Relaxed structures: Fm-3m Al(111) on P-3m1 SnS2(0001)

7 cells of Al(111) on 4 of SnS2(0001), with [12-3] along [11-20]; the film is strained by −1.5% and −1.5% in the plane and +1.4% along its normal. The learned potential PET-MAD placed the film on the substrate, for up to three pairs of terminations. DFT then relaxed up to 6 Å on each side of the interface, with the rest of the substrate held and the rest of the film rigid, and the same atoms of each slab alone.

The interface (Al42S32Sn16), relaxed in r2SCAN+rVV10:
90
Lattice="7.3279 0 0 -3.6639 6.3461 0 0 0 50.4" pbc="T T F"
S 1.834 1.06 7.246
S 5.498 1.06 7.246
S 0.002 4.234 7.246
S 3.666 4.234 7.246
Sn 0.002 0.003 8.71
Sn 3.666 0.003 8.71
Sn -1.83 3.176 8.71
Sn 1.834 3.176 8.71
S 0 2.118 10.174
S 3.664 2.118 10.174
S -1.832 5.291 10.174
S 1.832 5.291 10.174
S 1.832 1.058 13.171
S 5.496 1.058 13.171
S 0 4.231 13.171
S 3.664 4.231 13.171
Sn 0 0 14.634
Sn 3.664 0 14.634
Sn -1.832 3.173 14.634
Sn 1.832 3.173 14.634
S 0 2.115 16.098
S 3.664 2.115 16.098
S -1.832 5.288 16.098
S 1.832 5.288 16.098
S 1.832 1.058 19.099
S 5.496 1.058 19.099
S 0 4.231 19.099
S 3.664 4.231 19.099
Sn 0 0 20.563
Sn 3.664 0 20.563
Sn -1.832 3.173 20.563
Sn 1.832 3.173 20.563
S 0 2.115 22.026
S 3.664 2.115 22.026
S -1.832 5.288 22.026
S 1.832 5.288 22.026
S 5.484 1.054 24.816
S 1.794 1.067 25.014
S -0.031 4.249 25.026
S 3.642 4.219 25.031
Sn 7.231 0.031 26.42
Sn 3.712 0.068 26.395
Sn 5.478 3.08 26.42
Sn 1.794 3.18 26.491
S -1.728 5.122 29.14
S 3.611 2.43 29.736
S 0.144 1.83 29.767
S 1.774 5.375 29.922
Al 2.13 0.781 29.989
Al 6.782 0.27 31.396
Al 2.604 3.849 31.436
Al -2.056 4.858 31.435
Al 4.714 2.132 31.736
Al -0.053 3.064 31.691
Al 0.42 5.838 31.735
Al 1.077 0.086 33.73
Al 1.587 2.781 33.804
Al 3.648 1.016 33.949
Al -1.001 1.867 33.927
Al 4.183 3.715 33.866
Al 2.106 5.508 33.885
Al -0.548 4.616 33.968
Al 5.233 0.683 36.237
Al 0.522 1.589 36.237
Al 3.139 2.496 36.237
Al -1.572 3.403 36.237
Al 1.045 4.309 36.237
Al 3.663 5.216 36.237
Al -1.048 6.122 36.237
Al 6.803 0.381 38.566
Al 2.092 1.287 38.566
Al 4.709 2.194 38.566
Al -0.002 3.1 38.566
Al 2.616 4.007 38.566
Al -2.095 4.914 38.566
Al 0.522 5.82 38.566
Al 1.05 0.074 40.889
Al 3.667 0.98 40.889
Al -1.044 1.887 40.889
Al 1.573 2.793 40.889
Al 4.19 3.7 40.889
Al -0.521 4.607 40.889
Al 2.097 5.513 40.889
Al 5.235 0.671 43.23
Al 0.524 1.578 43.23
Al 3.142 2.484 43.23
Al -1.569 3.391 43.23
Al 1.048 4.297 43.23
Al 3.665 5.204 43.23
Al -1.046 6.111 43.23

The strained slab of Fm-3m Al(111) alone (Al42), relaxed in r2SCAN+rVV10:
42
Lattice="7.3279 0 0 -3.6639 6.3461 0 0 0 25.6" pbc="T T F"
Al 6.811 0.396 6.972
Al 2.1 1.303 6.973
Al 4.717 2.21 6.972
Al 0.007 3.116 6.973
Al 2.623 4.023 6.972
Al -2.087 4.929 6.973
Al 0.53 5.836 6.972
Al 1.057 0.091 9.313
Al 3.675 0.998 9.313
Al -1.036 1.904 9.313
Al 1.581 2.811 9.313
Al 4.198 3.717 9.313
Al -0.513 4.624 9.313
Al 2.104 5.531 9.313
Al 5.243 0.698 11.636
Al 0.532 1.605 11.636
Al 3.149 2.511 11.636
Al -1.562 3.418 11.636
Al 1.055 4.324 11.636
Al 3.672 5.231 11.636
Al -1.038 6.137 11.636
Al 6.813 0.396 13.965
Al 2.102 1.302 13.965
Al 4.719 2.209 13.965
Al 0.008 3.115 13.965
Al 2.626 4.022 13.965
Al -2.085 4.929 13.965
Al 0.532 5.835 13.965
Al 1.059 0.089 16.288
Al 3.676 0.995 16.288
Al -1.034 1.902 16.288
Al 1.583 2.809 16.288
Al 4.2 3.715 16.288
Al -0.511 4.622 16.288
Al 2.106 5.528 16.288
Al 5.245 0.686 18.628
Al 0.534 1.593 18.628
Al 3.151 2.499 18.628
Al -1.559 3.406 18.628
Al 1.058 4.312 18.628
Al 3.675 5.219 18.628
Al -1.036 6.126 18.628
